Relaxed surfaces of TeZnLi4O6 (C2/c)

Miller indices refer to the conventional cell with roughly a = 5.2 Å, b = 8.9 Å, c = 10.3 Å, beta = 110.5°. A slab's termination, or an adsorbate's site, needn't be the most stable one. Unless it was free, the lattice is the bulk crystal's, which may come from another functional.

A (11-2) slab (24 Li, 36 O, 6 Te and 6 Zn atoms), relaxed in r2SCAN:
72
Lattice="5.1587 0 0 1.7425 11.2702 0 0 0 25.4315" pbc="T T F"
O 5.542 4.692 7.187
O 3.864 10.311 7.221
Zn 3.948 5.577 7.718
Li 2.231 11.202 7.722
Li 2.869 8.692 7.76
Li 4.511 2.826 7.878
O 2.349 6.53 8.206
O 3.971 0.971 8.316
O 2.921 3.898 8.29
O 6.411 9.559 8.351
Te 1.376 4.915 8.811
Te 4.83 10.589 8.785
Li 2.364 2.097 9.135
Li 5.728 7.852 9.192
O 1.55 0.311 9.531
O 0.572 3.271 9.47
O 5.04 5.997 9.452
O 4.02 8.906 9.488
Li 4.875 1.299 10.135
Li 3.951 4.178 10.24
Li 3.198 7.004 10.166
Zn 2.272 9.87 10.189
O 2.167 5.157 10.57
O 5.635 10.79 10.588
O 3.164 2.418 10.984
O 1.512 8.032 10.965
Li 2.328 0.512 11.434
Zn 1.385 3.416 11.436
Li 5.717 6.217 11.414
Li 4.851 9.092 11.423
O 0.387 1.686 12.101
O 3.856 7.273 12.139
O 4.784 4.3 12.158
O 3.056 9.936 12.154
Te 3.978 2.622 12.72
Li 3.133 5.437 12.716
Te 2.288 8.252 12.712
Li 6.584 11.072 12.716
O 3.209 0.937 13.277
O 2.41 3.601 13.292
O 1.482 6.573 13.274
O 5.879 9.188 13.33
Li 1.415 1.782 14.009
Li 5.707 4.657 14.017
Zn 4.881 7.458 13.996
Li 3.938 10.361 13.997
O 3.102 8.456 14.448
O 4.753 2.841 14.466
O 0.631 0.083 14.844
O 4.099 5.716 14.862
Zn 3.994 1.004 15.243
Li 2.315 6.695 15.191
Li 3.068 3.87 15.266
Li 6.55 9.574 15.297
O 2.245 1.967 15.943
O 4.715 10.562 15.9
O 1.226 4.876 15.979
O 5.694 7.603 15.961
Li 0.538 3.021 16.24
Li 3.902 8.776 16.296
Te 1.436 0.285 16.646
Te 4.89 5.958 16.621
O 5.014 1.314 17.08
O 3.345 6.975 17.141
O 2.295 9.903 17.115
O 3.917 4.344 17.226
Li 1.755 8.047 17.554
Li 3.396 2.182 17.672
Zn 2.318 5.296 17.714
Li 5.777 10.942 17.709
O 2.402 0.563 18.211
O 5.882 6.181 18.244

A (110) slab (24 Li, 36 O, 6 Te and 6 Zn atoms), relaxed in r2SCAN with the first 26 atoms held:
72
Lattice="5.1587 0 0 1.8231 10.1237 0 0 0 27.0738" pbc="T T F"
Li 3.929 2.079 11.401
Li 4.841 7.141 11.401
O 0.428 0.908 11.913
O 1.316 5.961 11.882
Li 3.116 4.839 12.105
Zn 4.01 9.904 12.115
O 4.913 3.846 12.549
O 5.782 8.916 12.573
Li 2.274 7.602 12.779
Li 1.402 2.536 12.85
O 3.206 1.324 13.19
O 4.134 6.396 13.225
Te 4.776 0.243 13.541
Te 5.703 5.302 13.533
O 3.009 9.273 13.849
O 2.113 4.221 13.884
Li 3.918 3.009 14.223
Li 4.868 8.067 14.295
O 0.406 1.699 14.525
O 1.361 6.753 14.501
Li 2.204 0.706 14.968
Zn 3.132 5.765 14.959
O 4.892 4.637 15.161
O 5.826 9.707 15.192
Li 1.39 3.466 15.673
Li 2.302 8.527 15.673
Li 2.739 5.988 7.467
O 4.055 4.704 7.725
O 4.927 9.626 7.667
Li 5.724 3.58 7.98
Zn 6.555 8.729 7.998
O 2.988 7.664 8.173
O 2.261 2.57 8.281
Li 3.658 1.216 8.558
Li 5.014 6.064 8.8
O 1.592 5.124 8.908
O 2.43 10.114 8.992
Te 3.132 3.94 9.215
Te 3.974 9.004 9.221
O 5.47 7.804 9.524
O 4.684 2.827 9.593
Li 1.272 1.673 9.813
Li 2.267 6.677 10.128
O 2.97 0.294 10.251
O 3.936 5.366 10.292
Zn 5.702 4.326 10.718
Li 6.602 9.547 10.729
O 2.297 3.307 10.877
O 3.203 8.308 10.874
O 3.021 2.301 16.213
O 3.959 7.302 16.207
Li 5.712 6.222 16.276
Zn 4.796 1.18 16.39
O 1.424 0.172 16.818
O 2.313 5.274 16.807
Li 4.021 3.796 17.124
Li 4.891 9.076 17.09
O 0.668 2.765 17.436
O 1.626 7.845 17.555
Te 3.134 6.678 17.839
Te 2.217 1.617 17.895
O 3.804 0.526 18.074
Li 1.335 4.371 18.243
O 4.613 5.481 18.279
Li 2.44 9.545 18.507
O 3.091 3.061 18.806
O 4.059 8.016 18.847
Li 4.772 1.863 19.075
Zn 5.7 7.042 19.083
O 1.272 1.002 19.377
O 2.144 5.988 19.395
Li 3.438 4.587 19.669

A (010) slab (24 Li, 36 O, 6 Te and 6 Zn atoms), relaxed in r2SCAN:
72
Lattice="5.1988 0 0 -1.5808 9.6293 0 0 0 26.1863" pbc="T T F"
O 4.435 1.359 7.276
Zn 0.905 2.407 7.329
O 2.572 3.455 7.276
O 0.919 6.075 7.329
Li 2.714 7.222 7.329
O -0.69 8.369 7.329
Li -0.684 4.911 7.351
Li 0.913 9.533 7.351
O 1.95 1.254 8.603
Te 3.504 2.407 8.61
O -0.141 3.561 8.603
Li 1.867 4.884 8.591
O 3.701 6.112 8.64
Te 0.114 7.222 8.598
O 1.727 8.332 8.64
Li 3.56 9.559 8.591
O 4.275 1.296 9.995
O 2.732 3.518 9.995
O 0.903 6.121 10.022
O -0.675 8.323 10.022
Zn 2.714 7.222 10.128
Li 0.905 2.407 10.166
Li -0.747 4.833 10.186
Li 0.975 9.611 10.186
Zn 3.504 2.407 11.601
Li 1.755 4.843 11.574
Li 0.114 7.222 11.591
Li -1.527 9.601 11.574
O 1.694 1.27 11.725
O 0.115 3.545 11.725
O 3.46 6.077 11.727
O 1.967 8.367 11.727
Li 2.599 0 13.093
O 4.51 1.33 13.063
Te 0.905 2.407 13.088
O 2.498 3.485 13.063
Li -0.79 4.815 13.093
O 1.12 6.145 13.123
Te 2.714 7.222 13.099
O -0.892 8.299 13.123
O 1.651 1.262 14.459
O 0.158 3.552 14.459
O 3.503 6.084 14.461
O 1.924 8.36 14.461
Li 5.145 0.028 14.612
Li 3.504 2.407 14.596
Li 1.863 4.786 14.612
Zn 0.114 7.222 14.586
Li 2.643 0.018 16
Li 4.365 4.797 16
Li 2.714 7.222 16.02
Zn 0.905 2.407 16.058
O 4.293 1.306 16.164
O 2.715 3.509 16.164
O 0.886 6.111 16.191
O -0.657 8.333 16.191
O 1.892 1.298 17.546
O -0.082 3.517 17.546
Li 0.058 0.07 17.595
Te 3.504 2.407 17.588
Li 1.751 4.745 17.595
O 3.759 6.068 17.583
Te 0.114 7.222 17.576
O 1.668 8.376 17.583
Li 2.705 0.096 18.835
Li 4.303 4.719 18.835
O 4.308 1.261 18.858
Li 0.905 2.407 18.857
O 2.7 3.554 18.858
O 1.046 6.174 18.91
Zn 2.714 7.222 18.858
O -0.817 8.27 18.91

A (132) slab (40 Li, 60 O, 10 Te and 10 Zn atoms), relaxed in r2SCAN:
120
Lattice="8.9816 0 0 3.1876 11.8775 0 0 0 22.9458" pbc="T T F"
O 8.456 4.044 6.948
O 2.362 6.322 6.938
O 2.217 0.458 7.089
Li 10.284 8.207 7.131
O 5.613 9.741 7.146
Li 6.422 2.274 7.238
O 5.208 3.726 7.23
Li 6.674 4.984 7.227
Zn 3.956 5.125 7.228
O 11.524 9.631 7.221
O 8.268 9.905 7.186
Zn 3.813 11.036 7.235
O 4.882 0.733 7.265
Li 0.632 2.306 7.262
Li 3.773 2.444 7.271
O 2.103 3.73 7.314
O 8.752 6.754 7.273
Li 6.981 8.192 7.266
Li 4.051 8.405 7.301
Li 10.053 10.916 7.27
O 8.216 0.812 7.42
Te 9.86 5.198 7.358
O 5.397 6.754 7.428
Te 6.865 11.141 7.394
Li 5.239 3.754 9.234
O 9.843 5.229 9.244
Li 11.488 9.618 9.209
Te 8.185 0.809 9.337
O 6.814 2.191 9.329
Te 5.413 6.74 9.345
O 6.857 11.157 9.279
Li 2.142 0.788 9.44
Zn 5.209 0.855 9.377
O 9.53 2.205 9.376
Li 2.171 3.624 9.373
O 6.79 5.374 9.393
O 3.991 5.45 9.366
Zn 8.405 6.81 9.359
O 6.811 8.087 9.355
O 4.102 8.172 9.398
Li 8.579 9.787 9.382
O 3.767 11.334 9.4
O 9.955 11.368 9.363
O 3.709 2.287 9.537
Li 2.46 6.724 9.49
O 9.946 8.245 9.538
Li 8.109 3.813 9.551
Li 5.475 9.685 9.571
O 8.182 0.82 11.291
O 5.398 6.741 11.301
O 2.336 3.695 11.429
Li 3.791 5.278 11.392
O 8.564 6.916 11.447
O 5.036 0.912 11.475
O 2.301 0.98 11.474
Zn 0.698 2.311 11.468
Te 3.694 2.311 11.474
Li 6.675 2.322 11.482
O 5.071 3.654 11.498
Li 6.817 5.285 11.473
O 2.317 6.875 11.517
Li 6.96 8.248 11.464
Zn 3.955 8.258 11.478
Te 9.94 8.259 11.472
O 11.333 9.59 11.472
O 8.598 9.658 11.471
Li 3.92 11.224 11.473
Li 6.876 11.226 11.485
Li 9.946 11.221 11.461
O 8.236 3.829 11.645
Li 9.843 5.292 11.554
O 5.452 9.75 11.655
Li 8.159 0.885 13.375
O 3.689 2.325 13.407
Li 5.525 6.757 13.394
O 9.925 8.283 13.408
O 9.532 2.398 13.548
Li 2.193 3.846 13.455
Li 11.492 9.782 13.506
O 4.073 11.114 13.546
Li 5.055 0.783 13.564
O 6.824 2.483 13.591
Zn 5.229 3.76 13.586
Te 8.221 3.83 13.6
O 9.643 5.12 13.58
O 6.845 5.196 13.553
Li 2.482 6.946 13.573
O 4.105 8.365 13.569
O 6.82 8.379 13.617
Zn 8.426 9.715 13.569
Te 5.449 9.761 13.608
O 6.867 11.079 13.582
Li 2.147 0.952 13.737
O 3.792 5.341 13.702
Li 8.395 6.816 13.712
O 9.965 11.29 13.667
O 8.237 3.816 15.517
O 5.418 9.758 15.526
Li 0.602 2.165 15.645
Te 3.774 5.372 15.588
O 2.549 6.84 15.632
Te 9.957 11.307 15.552
O 2.11 0.939 15.725
Li 6.653 2.378 15.68
O 4.882 3.816 15.673
Zn 9.679 5.445 15.718
Li 6.96 5.586 15.719
O 8.426 6.844 15.715
Li 9.861 8.126 15.675
Li 4.02 8.264 15.684
Li 7.212 8.295 15.708
O 8.752 9.837 15.681
Zn 4.027 11.412 15.711
Li 6.769 11.531 15.676
O 5.366 0.665 15.76
O 8.021 0.829 15.8
Li 3.35 2.362 15.815
O 11.417 10.112 15.857
O 2.29 4.248 16.008
O 5.178 6.525 15.997

A (110) slab (48 Li, 72 O, 12 Te and 12 Zn atoms), relaxed in r2SCAN:
144
Lattice="10.2866 0 0 -1.8286 10.1541 0 0 0 27.0738" pbc="T T F"
Li 0.368 3.36 7.416
Li 5.412 3.462 7.486
O 9.459 1.879 7.641
O 4.359 1.928 7.716
O 3.434 6.988 7.697
O 8.566 7.016 7.686
Li 3.64 0.058 7.946
Zn 8.766 0.109 7.964
Li 2.796 5.225 8.033
Zn 7.911 5.271 7.992
O 7.165 3.496 8.083
O 6.253 8.504 8.248
O 1.962 3.319 8.253
O 1.071 8.424 8.298
Li 5.138 6.859 8.512
Li 0.056 6.819 8.563
Li 5.865 1.171 8.729
O -0.732 4.361 8.766
Li 0.879 1.248 8.879
O 4.361 4.393 8.907
O -1.726 9.588 9.009
O 3.411 9.57 9.024
Te 3.473 2.688 9.221
Te 8.594 2.731 9.184
Te 2.62 7.807 9.165
Te 7.772 7.848 9.239
O 7.664 1.074 9.435
O 6.863 6.143 9.53
O 2.647 0.984 9.631
O 1.784 6.065 9.603
Li 0.969 4.178 9.929
Li 0.093 9.13 9.888
Li 5.126 9.134 10.031
Li 6.017 4.186 10.104
O -0.187 2.163 10.241
O 5.028 2.158 10.292
O -0.983 7.284 10.261
O 4.183 7.281 10.254
Zn 3.489 5.36 10.648
Zn 4.354 0.205 10.73
Li 9.614 0.232 10.801
O 7.807 3.448 10.785
Li 8.643 5.379 10.77
O 2.699 3.42 10.86
O 1.817 8.453 10.887
O 6.951 8.479 10.896
Li 6.785 1.675 11.316
Li 5.94 6.755 11.319
Li 0.953 6.688 11.365
Li 1.961 1.544 11.521
O 0.041 4.786 11.886
O 5.186 4.847 11.86
O -0.848 9.885 11.944
O 4.271 9.948 11.903
Li 4.369 2.881 12.088
Zn 9.548 2.859 12.088
Li 3.45 7.953 12.054
Zn 8.626 7.956 12.12
O 2.821 5.999 12.522
O 3.719 0.935 12.577
O 8.898 0.957 12.59
O 7.98 6.025 12.561
Li 1.834 4.145 12.798
Li 6.957 4.221 12.843
Li 6.045 9.283 12.805
Li 0.912 9.19 12.865
O 0.963 2.147 13.205
O 0.049 7.214 13.178
O 5.196 7.229 13.214
O 6.109 2.166 13.252
Te 5.305 0.422 13.546
Te -0.734 5.479 13.528
Te 4.39 5.493 13.504
Te 0.182 0.409 13.57
O 8.749 3.735 13.822
O 3.608 3.754 13.869
O 2.694 8.841 13.896
O 7.833 8.826 13.859
Li 7.901 1.681 14.231
Li 1.831 6.866 14.209
Li 2.737 1.756 14.276
Li 6.984 6.773 14.269
O 5.96 4.945 14.484
O 0.852 4.967 14.497
O 5.049 10.03 14.513
O -0.078 10.057 14.552
Li 0.202 3.02 14.986
Zn 5.31 3.042 14.986
Li -0.707 8.103 15.02
Zn 4.403 8.1 14.954
O 3.59 6.171 15.13
O 4.53 1.115 15.188
O 9.672 1.054 15.214
O 8.758 6.107 15.171
Li 2.61 4.357 15.553
Li 1.79 9.368 15.709
Li 8.073 4.226 15.757
Li 7.089 9.3 15.755
O 1.873 2.481 16.213
O 0.926 7.602 16.187
O 6.078 7.576 16.177
Li 6.215 0.522 16.303
O 7.051 2.453 16.289
Zn 0.218 5.696 16.344
Li 5.244 5.669 16.273
Zn 1.082 0.541 16.425
O -0.456 3.743 16.782
O 4.758 3.738 16.832
O -1.44 8.774 16.82
O 3.725 8.772 16.813
Li 8.841 1.716 16.97
Li 7.904 6.921 17.043
Li 3.602 1.723 17.145
Li 2.65 6.926 17.186
O 1.925 4.917 17.443
O 6.167 9.912 17.544
O 0.959 9.99 17.471
O 7.194 4.827 17.639
Te 5.257 8.208 17.835
Te 1.098 3.213 17.853
Te 6.264 3.17 17.89
Te 0.123 8.248 17.909
O -0.668 6.485 18.05
O 4.469 6.468 18.065
O 0.211 1.508 18.167
Li 3.692 4.654 18.195
O 5.304 1.54 18.308
Li 8.993 4.73 18.345
Li 2.687 9.236 18.511
Li 7.891 9.196 18.562
O 2.609 2.582 18.821
O 1.672 7.631 18.776
O 6.776 7.551 18.826
Li 1.776 0.676 19.041
O 7.693 2.405 18.991
Zn 6.947 0.63 19.082
Li 0.931 5.843 19.128
Zn 6.092 5.792 19.11
O 0.212 3.973 19.358
O 5.399 4.022 19.433
O 4.463 9.039 19.388
O -0.691 9.067 19.377
Li 9.446 2.439 19.588
Li 4.203 2.541 19.657
